Relaxed structures from a DFT study of these cases:
- a Si dangling bond (backed by two Si and one Ge) with added F near the interface of HfO2/SiO2 on Si0.75Ge0.25(001) strained to Si
- a Si dangling bond (backed by two Si and one Ge) near the interface of HfO2/SiO2 on Si0.75Ge0.25(001) strained to Si

They can include metastable forms and reference structures, such as a clean host or a free molecule. Learned potentials proposed many of the starting structures, and made any amorphous part.

A periodic cell (FGe22H3Hf33O130Si100, charge -2), relaxed in r2SCAN:
289
Lattice="10.8885 0 0 0 10.8885 0 1.0626 -0.3853 38.1647" pbc="T T T"
O 2.842 2.773 0.067
O 8.311 8.139 0.115
Si 4.047 3.871 0.236
Si 9.475 9.277 0.215
Si 1.597 1.755 0.34
Si 2 7.069 0.309
Si 4.072 9.395 0.301
Si 7.205 6.989 0.418
Si 7.5 1.808 0.508
Si 9.138 3.571 0.508
Si 0.243 8.144 1.51
Ge 2.826 0.064 1.555
Si 8.515 0.058 1.645
Si 5.673 2.783 1.617
Si 3.07 5.515 1.647
Ge 5.59 8.187 1.647
Ge 8.299 5.396 1.747
Ge 0.07 2.759 1.778
Si 4.295 1.383 2.951
Ge 1.559 4.22 3.012
Si 9.809 6.794 2.973
Si 1.518 9.525 2.983
Ge 7.023 9.622 2.989
Si 6.909 4.096 3.148
Si 4.334 6.811 3.125
Si 9.769 1.294 3.187
Si 5.61 0.052 4.381
Ge 2.933 2.738 4.368
Si 8.346 2.716 4.425
Si 0.199 5.516 4.443
Si 2.912 8.205 4.374
Ge 8.406 8.16 4.359
Si 0.261 -0.043 4.473
Si 5.646 5.481 4.52
Si 1.586 1.367 5.812
Si 6.975 1.376 5.761
Si 4.26 4.111 5.795
Si 9.732 4.101 5.784
Si 7.038 6.831 5.833
Si 1.565 6.862 5.764
Si 9.747 9.524 5.783
Si 4.284 9.557 5.775
Ge 8.358 0.008 7.132
Ge 5.611 2.725 7.148
Si 2.968 0.049 7.166
Si 0.206 2.736 7.152
Ge 2.906 5.486 7.161
Si 8.411 5.479 7.167
Si 5.654 8.2 7.16
Ge 11.068 8.153 7.176
Si 9.74 1.372 8.521
Si 1.538 4.108 8.544
Ge 6.998 4.133 8.543
Si 4.319 6.823 8.542
Ge 1.572 9.575 8.546
Si 4.295 1.373 8.588
Si 9.722 6.8 8.6
Si 7.005 9.541 8.556
Si 5.69 0.029 9.921
Si 11.034 0.012 9.899
Ge 8.362 2.7 9.939
Si 2.952 2.801 9.889
Si 11.092 5.449 9.937
Si 5.631 5.483 9.937
Ge 2.968 8.173 9.95
Si 8.363 8.192 9.931
Si 1.551 1.403 11.122
Si 4.313 4.122 11.346
Si 9.702 4.118 11.277
Si 1.559 6.802 11.32
Si 6.988 6.838 11.285
Si 4.38 9.56 11.283
Si 9.697 9.553 11.341
Si 7.003 1.338 11.387
Ge 2.96 0.105 12.487
Ge 11.053 2.66 12.529
Si 5.663 2.738 12.735
Si 2.978 5.532 12.688
Ge 8.336 5.475 12.673
Ge 5.678 8.2 12.747
Si 11.09 8.182 12.659
Si 8.344 -0.023 12.781
Ge 1.564 4.069 13.87
Si 1.642 9.594 13.856
Si 4.292 1.338 14.047
Si 9.774 1.317 14.053
Si 6.987 4.102 14.143
Si 9.746 6.844 14.061
Si 4.233 6.906 14.176
Ge 7.049 9.531 14.345
Si 2.644 2.498 15.21
Si 10.918 5.207 15.21
Si 0.549 0.174 15.28
Si 8.715 2.97 15.298
Si 3.252 8.762 15.324
Si 5.043 10.409 15.342
Si 5.844 5.754 15.426
Si 8.26 7.825 15.606
O 1.574 1.372 15.733
O 9.819 4.1 15.799
O 7.063 6.749 15.879
H 0.793 5.819 16.32
O 8.173 2.196 16.641
O 3.07 3.292 16.567
O 11.19 10.249 16.698
O 2.478 8.651 16.811
F 5.284 -0.021 16.877
O 5.133 5.393 16.857
O 8.904 8.058 17.114
Si 1.279 9.363 17.663
Si 7.865 2.7 18.143
Si 2.601 3.366 18.108
O 6.48 3.534 18.066
O 1.076 3.961 18.232
O 10.046 5.898 18.165
Si 5.32 4.641 18.262
Si 9.795 7.489 18.347
O 11.224 8.248 18.37
O 9.232 3.452 18.644
O 2.691 1.895 18.747
O 3.831 4.212 18.781
Si 10.508 4.472 18.798
O 1.957 10.257 18.837
O 7.476 1.48 19.107
O 5.944 5.567 19.444
Si 2.077 0.746 19.682
O 9.015 7.725 19.785
O 0.575 1.27 20.054
O 6.681 10.051 20.129
Si 7.545 0.527 20.394
O 10.726 4.708 20.377
O 9.141 0.232 20.587
O 2.932 0.563 21.038
Si 6.384 5.17 20.954
Si 10.394 1.016 21.21
O 7.828 4.513 21.23
Si 9.198 7.971 21.379
Hf 5.999 8.781 21.452
O 5.281 4.14 21.59
O 6.38 6.638 21.667
O 7.093 1.192 21.788
O 3.251 5.737 21.833
O 10.366 8.932 21.751
Hf 9.715 4.445 21.982
O 4.144 8.211 22.024
O 10.028 2.399 22.055
O 9.322 6.56 22.233
O 7.856 8.547 22.203
O 2.847 3.127 22.325
O 1.548 7.677 22.311
Si 3.89 4.344 22.356
O 11.038 0.262 22.496
Si 3.014 7.17 22.528
O 5.421 10.242 22.719
Hf 3.152 1.024 22.956
O 11.285 4.795 23.303
Hf 0.694 9.22 23.283
O 2.585 9.938 23.436
Hf 7.576 6.621 23.486
Hf 6.599 0.829 23.679
O 4.932 1.943 23.707
O 1.577 1.799 23.892
O 3.845 4.571 24.017
O 6.459 4.994 23.98
Hf 10.429 1.525 24.115
O 8.85 4.853 24.108
O 8.408 1.976 24.157
O 3.346 7.191 24.202
O 5.877 7.6 24.194
Hf 1.843 3.807 24.334
Hf 4.437 9.189 24.281
O 11.455 7.817 24.817
Hf 10.424 6.019 24.886
O 8.724 7.444 24.937
O 10.636 10.588 24.895
Hf 5.033 5.916 25.146
O 6.206 10.134 25.051
O 3.709 0.329 25.192
Hf 7.487 3.59 25.168
O 10.986 3.062 25.416
O 1.373 5.472 25.619
O 6.573 1.665 25.692
Hf 4.516 2.194 25.831
O 2.691 3.012 26.078
O 5.579 4.012 26.107
Hf 2.146 7.31 26.172
O 3.708 8.756 26.184
O 6.69 6.275 26.478
O 3.75 6.017 26.67
O 8.586 9.772 26.677
O 9.789 5.993 26.763
Hf 6.773 -0.246 26.915
Hf 8.288 7.595 26.933
Hf 10.505 10.408 26.947
O 1.446 0.769 27.017
O 1.27 9.113 27.025
Hf 3.024 10.473 27.046
O 7.99 3.755 27.058
O 9.917 1.446 27.192
Hf 0.931 2.707 27.314
O 4.71 0.894 27.498
O 6.508 8.794 27.719
Hf 6.5 4.915 28.043
O 1.928 6.895 28.229
O 9.967 7.95 28.168
O 7.265 1.13 28.347
O 10.378 3.911 28.359
Hf 8.865 2.49 28.526
O 2.221 3.793 28.487
O 4.878 3.714 28.653
Hf 3.38 5.464 28.656
O 8.018 6.169 28.702
Hf 9.949 5.854 28.895
O 5.217 6.4 29.005
O 2.756 9.715 29.022
O 10.609 10.331 29.036
Hf 0.827 8.509 29.131
Hf 5.581 1.885 29.325
O 0.913 1.865 29.512
Hf 5.763 8.328 29.541
O 7.286 3.468 29.55
O 5.401 10.48 29.804
O 3.717 1.503 30.037
O 11.05 6.939 30.27
O 9.264 1.877 30.427
Hf 2.349 2.968 30.356
O 2.886 5.119 30.544
O 7.376 8.203 30.53
Hf 10.888 0.488 30.74
Hf 3.599 10.359 30.666
O 9.526 4.657 30.896
O 4.397 8.47 31.047
O 0.908 9.358 31.047
O 5.84 2.504 31.384
Hf 7.912 3.238 31.539
O 1.941 0.852 31.754
O 1.045 3.68 31.813
Si 10.564 4.494 32.114
Si 7.701 8.402 32.098
O 3.494 3.378 32.224
O 7.065 4.927 32.225
Hf 11.154 7.865 32.299
O 9.87 0.095 32.436
O 2.38 7.209 32.418
O 9.161 7.841 32.364
O 7.453 9.95 32.471
Hf 2.499 5.178 32.616
Si 4.828 2.599 32.664
O 7.793 1.704 32.781
O 11.223 5.807 32.776
O 6.492 7.588 32.914
O 3.204 9.834 32.856
O 4.256 1.113 33.032
Si 8.397 0.247 33.08
Si 2.743 0.473 33.142
O 4.716 5.94 33.093
Hf 4.043 7.948 33.114
O 9.747 3.58 33.218
Si 6.366 5.933 33.244
O 5.432 3.315 34
O 11.182 8.719 34.089
O 1.918 0.78 34.459
O 2.435 5.188 34.578
O 8.251 0.063 34.703
O 7.177 5.832 34.657
Si 9.969 3.429 34.881
O 3.406 7.601 34.97
O 11.498 2.88 35.209
O 8.775 2.5 35.412
O 9.627 4.91 35.418
O 9.247 7.463 35.391
O 3.477 2.541 35.471
Si 5.105 2.796 35.533
Si 10.746 8.134 35.524
Si 1.948 1.957 35.589
Si 8.477 6.056 35.622
Si 2.431 6.439 35.604
Si 7.794 1.234 35.722
O 6.181 1.56 35.658
O 11.808 6.964 35.865
O 5.439 3.788 36.782
O 10.811 9.203 36.773
O 1.856 1.264 37.046
O 2.837 5.87 37.071
O 7.862 5.982 37.119
O 8.115 0.769 37.222
H 10.69 3.618 37.348
H 5.787 9.581 37.256
O 4.02 7.915 37.973

A periodic cell (FGe22H3Hf33O130Si100, charge -2), relaxed in r2SCAN:
289
Lattice="10.8885 0 0 0 10.8885 0 1.0626 -0.3853 38.1647" pbc="T T T"
O 2.82 2.767 0.058
O 8.287 8.137 0.103
Si 4.028 3.863 0.227
Si 9.455 9.27 0.204
Si 1.576 1.748 0.331
Si 1.977 7.059 0.303
Si 4.044 9.391 0.292
Si 7.184 6.983 0.403
Si 7.479 1.799 0.497
Si 9.114 3.566 0.497
Si 0.217 8.135 1.502
Si 8.491 0.05 1.638
Ge 2.8 0.059 1.552
Si 5.651 2.771 1.609
Si 3.045 5.505 1.643
Ge 5.566 8.179 1.633
Ge 8.276 5.392 1.738
Ge 10.934 2.751 1.766
Si 4.269 1.379 2.945
Ge 1.531 4.21 3.005
Si 9.78 6.791 2.968
Si 1.486 9.52 2.973
Ge 6.996 9.615 2.977
Si 6.886 4.09 3.135
Si 4.312 6.803 3.112
Si 9.739 1.292 3.178
Si 5.583 0.044 4.372
Ge 2.902 2.732 4.368
Si 8.313 2.71 4.423
Si 0.169 5.507 4.437
Si 2.876 8.19 4.356
Ge 8.37 8.154 4.357
Si 0.228 -0.046 4.474
Si 5.622 5.471 4.518
Si 1.551 1.367 5.815
Si 6.94 1.372 5.759
Si 4.229 4.105 5.797
Si 9.693 4.099 5.782
Si 7.002 6.83 5.837
Si 1.534 6.853 5.757
Si 4.235 9.55 5.753
Si 9.707 9.52 5.783
Ge 8.312 0.002 7.146
Si 2.926 0.036 7.172
Ge 5.574 2.714 7.164
Si 11.057 2.736 7.162
Ge 2.867 5.476 7.17
Si 8.373 5.474 7.184
Ge 11.041 8.15 7.178
Si 5.595 8.195 7.151
Si 9.695 1.376 8.529
Si 4.276 6.822 8.546
Si 6.931 9.536 8.547
Si 4.249 1.352 8.597
Si 1.505 4.093 8.558
Ge 6.958 4.126 8.561
Si 9.696 6.801 8.605
Ge 1.53 9.573 8.564
Si 10.986 0.013 9.922
Si 2.904 2.771 9.909
Si 8.277 8.177 9.902
Si 5.632 0.009 9.961
Ge 8.311 2.691 9.966
Si 5.582 5.477 9.955
Si 11.078 5.454 9.961
Ge 2.925 8.174 9.97
Si 1.527 1.367 11.17
Si 9.676 4.112 11.277
Si 6.925 6.851 11.298
Si 4.329 9.534 11.342
Si 9.557 9.574 11.299
Si 6.934 1.343 11.419
Si 4.245 4.127 11.36
Si 1.529 6.819 11.359
Ge 2.889 0.036 12.582
Ge 11.03 2.667 12.554
Si 10.943 8.208 12.573
Ge 8.288 5.473 12.666
Si 2.99 5.572 12.746
Si 8.245 -0.029 12.839
Si 5.577 2.729 12.764
Ge 5.622 8.159 12.828
Ge 1.546 4.098 13.873
Si 1.386 9.605 13.854
Si 9.686 6.866 14.033
Si 4.245 1.298 14.106
Si 9.713 1.33 14.061
Si 6.964 4.08 14.121
Si 4.245 6.876 14.311
Ge 6.933 9.534 14.431
O 2.106 8.485 14.809
Si 2.608 2.52 15.217
Si 10.888 5.245 15.193
Si 0.471 0.232 15.343
Si 8.686 3 15.287
Si 5.888 5.708 15.439
Si 4.919 10.397 15.543
Si 8.235 7.831 15.63
O 1.496 1.445 15.749
O 9.787 4.137 15.778
O 7.1 6.701 15.94
Si 3.285 8.588 16.02
H 0.748 5.86 16.309
O 8.139 2.253 16.64
O 3.074 3.312 16.565
O 11.2 10.301 16.764
O 5.208 5.272 16.863
F 5.351 0.144 16.972
O 8.956 8.07 17.104
Si 1.425 9.375 17.593
Si 2.615 3.369 18.106
Si 7.897 2.687 18.168
O 6.48 3.462 18.241
O 1.094 3.965 18.235
O 10.075 5.907 18.173
Si 5.34 4.601 18.302
Si 9.89 7.514 18.313
O 11.346 8.217 18.279
O 2.704 1.889 18.727
O 9.258 3.46 18.651
O 3.836 4.205 18.806
Si 10.532 4.481 18.796
O 2.019 10.228 18.873
O 7.617 1.405 19.086
O 5.947 5.577 19.458
Si 2.108 0.739 19.669
O 9.133 7.77 19.772
O 0.599 1.256 20.043
O 6.724 10.037 20.133
Si 7.598 0.505 20.402
O 10.755 4.708 20.379
O 9.178 0.193 20.681
O 2.968 0.589 21.033
Si 6.401 5.16 20.956
Si 10.448 1.004 21.222
O 7.849 4.511 21.244
Si 9.245 7.973 21.373
Hf 6.028 8.762 21.433
O 5.302 4.125 21.596
O 6.39 6.624 21.679
O 7.099 1.207 21.767
O 3.28 5.74 21.835
O 10.377 8.945 21.823
Hf 9.743 4.441 21.974
O 10.073 2.389 22.066
O 4.175 8.214 22.056
O 9.355 6.553 22.22
O 7.879 8.523 22.182
O 2.853 3.138 22.332
O 1.576 7.68 22.325
Si 3.91 4.343 22.353
O 11.142 0.277 22.501
Si 3.041 7.168 22.537
O 5.471 10.226 22.714
Hf 3.156 1.028 22.942
O 11.311 4.799 23.307
Hf 0.735 9.226 23.306
O 2.633 9.941 23.445
Hf 7.607 6.61 23.471
Hf 6.614 0.835 23.656
O 4.934 1.931 23.704
O 1.616 1.811 23.925
O 3.872 4.568 24.017
O 6.49 4.986 23.984
Hf 10.464 1.533 24.11
O 8.879 4.852 24.108
O 8.436 1.971 24.152
O 3.374 7.182 24.212
O 5.912 7.59 24.204
Hf 1.869 3.82 24.338
Hf 4.479 9.178 24.269
O 11.486 7.817 24.834
Hf 10.451 6.021 24.885
O 8.749 7.438 24.933
O 10.66 10.593 24.892
O 6.239 10.138 25.041
Hf 5.064 5.911 25.145
O 3.738 0.33 25.214
Hf 7.522 3.587 25.166
O 11.008 3.067 25.42
O 1.398 5.472 25.628
O 6.597 1.665 25.681
Hf 4.548 2.19 25.838
O 2.727 3.013 26.078
O 5.61 4.005 26.108
Hf 2.181 7.308 26.174
O 3.739 8.759 26.181
O 6.715 6.271 26.485
O 3.78 6.01 26.672
O 8.619 9.763 26.671
O 9.806 5.986 26.761
Hf 6.82 -0.247 26.899
Hf 8.315 7.585 26.927
Hf 10.537 10.407 26.943
O 1.473 0.766 27.014
O 1.302 9.113 27.028
Hf 3.051 10.47 27.048
O 8.016 3.749 27.061
O 9.941 1.441 27.191
Hf 0.955 2.704 27.31
O 4.726 0.903 27.504
O 6.525 8.805 27.713
Hf 6.524 4.909 28.042
O 1.962 6.896 28.232
O 9.994 7.942 28.165
O 7.285 1.127 28.341
O 10.403 3.905 28.358
Hf 8.889 2.486 28.526
O 2.242 3.789 28.485
O 4.903 3.704 28.646
Hf 3.405 5.458 28.655
O 8.041 6.163 28.702
Hf 9.97 5.847 28.893
O 5.24 6.396 29.006
O 2.783 9.713 29.027
O 10.63 10.325 29.031
Hf 0.85 8.503 29.131
Hf 5.602 1.878 29.329
O 0.929 1.859 29.508
O 7.305 3.457 29.55
Hf 5.777 8.329 29.533
O 5.423 10.485 29.81
O 3.734 1.503 30.038
O 11.073 6.93 30.267
O 9.283 1.871 30.427
Hf 2.363 2.962 30.353
O 2.906 5.111 30.542
O 7.39 8.197 30.518
Hf 10.904 0.481 30.737
Hf 3.622 10.36 30.67
O 9.539 4.654 30.889
O 4.417 8.469 31.045
O 0.918 9.351 31.045
O 5.852 2.5 31.384
Hf 7.927 3.231 31.538
O 1.954 0.845 31.749
O 1.055 3.675 31.808
Si 10.574 4.49 32.108
Si 7.712 8.392 32.088
O 3.501 3.369 32.223
O 7.072 4.92 32.214
Hf 11.164 7.858 32.294
O 9.881 0.086 32.43
O 2.39 7.203 32.411
O 9.171 7.828 32.354
O 7.464 9.939 32.462
Hf 2.51 5.172 32.611
Si 4.835 2.592 32.66
O 7.802 1.693 32.773
O 11.232 5.8 32.774
O 6.5 7.579 32.903
O 3.213 9.827 32.854
O 4.265 1.105 33.026
Si 8.407 0.236 33.072
Si 2.751 0.465 33.139
O 4.722 5.932 33.083
Hf 4.052 7.94 33.109
O 9.749 3.574 33.206
Si 6.371 5.924 33.232
O 5.436 3.312 33.996
O 11.184 8.715 34.082
O 1.918 0.77 34.45
O 2.441 5.18 34.572
O 7.178 5.821 34.645
O 8.254 0.053 34.694
Si 9.967 3.421 34.871
O 3.412 7.591 34.964
O 11.496 2.873 35.196
O 8.772 2.492 35.399
O 9.627 4.901 35.407
O 9.247 7.453 35.378
O 3.475 2.53 35.459
Si 5.102 2.788 35.525
Si 10.745 8.127 35.514
O 6.179 1.551 35.646
Si 1.944 1.949 35.578
Si 8.476 6.047 35.611
Si 2.433 6.431 35.596
Si 7.791 1.224 35.709
O 11.81 6.96 35.854
O 5.429 3.778 36.775
O 10.8 9.194 36.763
O 1.843 1.257 37.034
O 2.829 5.858 37.064
O 7.855 5.971 37.104
O 8.107 0.759 37.208
H 5.755 9.579 37.244
H 10.665 3.606 37.334
O 3.992 7.909 37.969

A periodic cell (FGe22H3Hf33O130Si100, charge -1, net moment 1 μB), relaxed in r2SCAN:
289
Lattice="10.8885 0 0 0 10.8885 0 1.0626 -0.3853 38.1647" pbc="T T T"
O 2.841 2.773 0.065
O 8.311 8.139 0.113
Si 4.047 3.87 0.232
Si 9.475 9.277 0.21
Si 1.595 1.756 0.336
Si 1.999 7.067 0.305
Si 4.069 9.395 0.291
Si 7.205 6.988 0.411
Si 7.501 1.809 0.5
Si 9.14 3.576 0.497
Ge 2.826 0.064 1.549
Si 0.242 8.146 1.507
Si 8.514 0.058 1.642
Si 5.674 2.782 1.615
Si 3.07 5.514 1.645
Ge 5.589 8.188 1.639
Ge 8.301 5.397 1.742
Ge 0.068 2.762 1.772
Si 4.294 1.383 2.947
Ge 1.558 4.22 3.008
Si 9.807 6.797 2.97
Si 1.518 9.528 2.978
Ge 7.02 9.622 2.982
Si 6.911 4.099 3.143
Si 4.335 6.813 3.119
Si 9.767 1.298 3.182
Si 5.611 0.052 4.378
Ge 2.932 2.741 4.365
Si 8.346 2.72 4.427
Si 0.2 5.518 4.44
Si 2.912 8.208 4.372
Ge 8.403 8.165 4.356
Si 0.259 -0.04 4.472
Si 5.647 5.481 4.518
Si 1.586 1.371 5.809
Si 6.974 1.378 5.758
Si 4.259 4.113 5.792
Si 9.733 4.104 5.783
Si 7.038 6.835 5.83
Si 1.565 6.864 5.762
Si 9.744 9.527 5.78
Si 4.284 9.558 5.773
Ge 8.357 0.012 7.134
Ge 5.611 2.728 7.148
Si 2.967 0.051 7.166
Si 0.207 2.74 7.154
Ge 2.905 5.489 7.161
Si 8.41 5.481 7.169
Si 5.654 8.203 7.162
Ge 11.067 8.156 7.174
Si 9.739 1.376 8.522
Si 1.539 4.112 8.546
Ge 6.998 4.134 8.543
Si 4.317 6.827 8.543
Ge 1.57 9.577 8.545
Si 4.294 1.377 8.587
Si 9.722 6.804 8.6
Si 7.006 9.544 8.557
Si 5.689 0.033 9.924
Si 11.034 0.013 9.902
Ge 8.36 2.704 9.942
Si 2.95 2.802 9.892
Si 5.631 5.484 9.94
Si 11.092 5.453 9.94
Si 8.361 8.195 9.934
Ge 2.964 8.178 9.951
Si 1.551 1.405 11.125
Si 4.311 4.124 11.348
Si 9.701 4.121 11.279
Si 1.558 6.807 11.322
Si 6.986 6.842 11.287
Si 4.377 9.566 11.283
Si 9.696 9.555 11.344
Si 7.001 1.343 11.389
Ge 2.957 0.108 12.493
Ge 11.052 2.663 12.533
Si 5.662 2.741 12.74
Si 2.976 5.534 12.691
Ge 8.334 5.48 12.679
Ge 5.675 8.203 12.749
Si 11.089 8.185 12.665
Si 8.341 -0.02 12.786
Ge 1.562 4.072 13.875
Si 1.64 9.596 13.86
Si 4.29 1.341 14.053
Si 9.771 1.321 14.057
Si 6.986 4.106 14.145
Si 9.744 6.849 14.067
Si 4.231 6.907 14.177
Ge 7.045 9.534 14.348
Si 2.64 2.5 15.216
Si 10.916 5.212 15.217
Si 0.546 0.177 15.284
Si 8.713 2.974 15.303
Si 3.248 8.76 15.329
Si 5.841 5.756 15.43
Si 5.041 10.411 15.355
Si 8.254 7.83 15.612
O 1.572 1.372 15.739
O 9.817 4.104 15.803
O 7.059 6.753 15.883
H 0.792 5.823 16.327
O 8.168 2.204 16.646
O 3.069 3.298 16.569
O 11.184 10.248 16.698
O 2.471 8.647 16.814
F 5.276 -0.023 16.89
O 5.13 5.391 16.859
O 8.895 8.067 17.12
Si 1.273 9.362 17.662
Si 7.863 2.707 18.148
Si 2.597 3.375 18.109
O 6.474 3.535 18.081
O 1.072 3.97 18.231
O 10.037 5.906 18.169
Si 5.315 4.645 18.266
Si 9.788 7.497 18.351
O 11.217 8.253 18.376
O 9.229 3.46 18.65
O 2.683 1.903 18.748
O 3.826 4.219 18.787
Si 10.505 4.48 18.797
O 1.954 10.259 18.831
O 7.485 1.484 19.113
O 5.941 5.576 19.444
Si 2.064 0.75 19.67
O 9.01 7.735 19.791
O 0.562 1.269 20.045
O 6.674 10.062 20.141
Si 7.537 0.539 20.403
O 10.728 4.717 20.376
O 9.128 0.237 20.621
O 2.92 0.563 21.028
Si 6.381 5.178 20.952
Si 10.394 1.021 21.214
O 7.827 4.524 21.235
Si 9.195 7.98 21.384
Hf 5.998 8.787 21.454
O 5.28 4.146 21.588
O 6.376 6.647 21.668
O 7.068 1.212 21.791
O 3.248 5.747 21.823
O 10.358 8.945 21.764
Hf 9.715 4.453 21.976
O 4.147 8.22 22.049
O 10.031 2.405 22.062
O 9.322 6.568 22.238
O 7.85 8.554 22.211
O 2.845 3.133 22.32
Si 3.886 4.353 22.345
O 1.547 7.687 22.311
O 11.058 0.273 22.494
Si 3.011 7.174 22.529
O 5.402 10.259 22.726
Hf 3.14 1.023 22.934
O 11.287 4.803 23.302
Hf 0.693 9.226 23.286
O 2.587 9.945 23.446
Hf 7.576 6.62 23.484
Hf 6.578 0.84 23.678
O 4.899 1.942 23.728
O 1.59 1.806 23.895
O 3.839 4.584 24.005
O 6.464 4.992 23.978
Hf 10.434 1.531 24.112
O 8.854 4.853 24.109
O 8.407 1.969 24.161
O 3.342 7.192 24.205
O 5.877 7.598 24.203
Hf 1.843 3.818 24.329
Hf 4.44 9.181 24.277
O 11.458 7.819 24.82
Hf 10.424 6.022 24.886
O 8.723 7.44 24.941
O 10.634 10.593 24.891
O 6.217 10.137 25.044
Hf 5.035 5.91 25.142
O 3.713 0.325 25.215
Hf 7.498 3.593 25.168
O 10.995 3.062 25.415
O 1.374 5.47 25.622
O 6.575 1.662 25.694
Hf 4.533 2.185 25.863
O 2.711 3.004 26.059
O 5.583 3.999 26.092
Hf 2.152 7.306 26.167
O 3.712 8.76 26.183
O 6.694 6.263 26.482
O 3.754 6.011 26.666
O 8.599 9.76 26.676
O 9.786 5.987 26.763
Hf 6.812 -0.252 26.907
Hf 8.294 7.577 26.936
Hf 10.518 10.409 26.946
O 1.453 0.765 27.007
O 1.278 9.11 27.025
O 7.992 3.747 27.061
Hf 3.02 10.463 27.058
O 9.921 1.441 27.19
Hf 0.936 2.704 27.312
O 4.692 0.884 27.506
O 6.491 8.809 27.712
Hf 6.506 4.906 28.048
O 1.94 6.894 28.227
O 9.97 7.937 28.173
O 7.262 1.125 28.343
O 10.386 3.904 28.355
Hf 8.873 2.485 28.532
O 2.235 3.782 28.476
O 4.897 3.671 28.622
Hf 3.378 5.461 28.652
O 8.02 6.163 28.703
Hf 9.952 5.845 28.904
O 5.221 6.384 29.003
O 2.767 9.711 29.024
O 10.615 10.324 29.03
Hf 0.83 8.502 29.134
Hf 5.592 1.872 29.355
O 0.919 1.858 29.504
Hf 5.76 8.323 29.543
O 7.295 3.46 29.557
O 5.407 10.48 29.817
O 3.722 1.499 30.046
O 11.063 6.927 30.267
O 9.273 1.87 30.426
Hf 2.351 2.961 30.356
O 2.896 5.104 30.537
O 7.376 8.198 30.521
Hf 10.894 0.48 30.741
Hf 3.603 10.356 30.676
O 9.533 4.656 30.889
O 4.398 8.464 31.043
O 0.911 9.351 31.043
O 5.844 2.498 31.39
Hf 7.922 3.234 31.55
O 1.941 0.846 31.754
O 1.047 3.676 31.809
Si 10.568 4.493 32.111
Si 7.705 8.394 32.091
O 3.496 3.371 32.224
O 7.066 4.921 32.222
Hf 11.158 7.86 32.303
O 9.874 0.086 32.431
O 2.386 7.202 32.414
O 9.165 7.83 32.352
O 7.458 9.941 32.465
Hf 2.506 5.173 32.619
Si 4.827 2.592 32.669
O 7.797 1.694 32.776
O 11.227 5.803 32.775
O 6.493 7.581 32.906
O 3.203 9.827 32.853
O 4.256 1.105 33.029
Si 8.401 0.237 33.079
Si 2.741 0.467 33.145
O 4.717 5.934 33.09
Hf 4.045 7.941 33.118
O 9.743 3.577 33.207
Si 6.367 5.927 33.242
O 5.434 3.31 34
O 11.183 8.717 34.087
O 1.916 0.773 34.46
O 2.435 5.183 34.576
O 8.253 0.056 34.7
O 7.177 5.828 34.653
Si 9.967 3.425 34.874
O 3.406 7.594 34.968
O 11.497 2.876 35.198
O 8.773 2.496 35.402
O 9.627 4.907 35.407
O 9.248 7.461 35.385
O 3.478 2.536 35.466
Si 5.105 2.79 35.533
Si 10.745 8.131 35.523
Si 1.946 1.955 35.586
Si 8.478 6.052 35.617
Si 2.429 6.433 35.604
Si 7.794 1.228 35.717
O 6.182 1.553 35.656
O 11.807 6.961 35.863
O 5.441 3.785 36.779
O 10.812 9.202 36.769
O 1.852 1.267 37.044
O 2.835 5.865 37.07
O 7.865 5.978 37.114
O 8.119 0.768 37.216
H 5.783 9.581 37.245
H 10.692 3.62 37.336
O 4.018 7.913 37.968
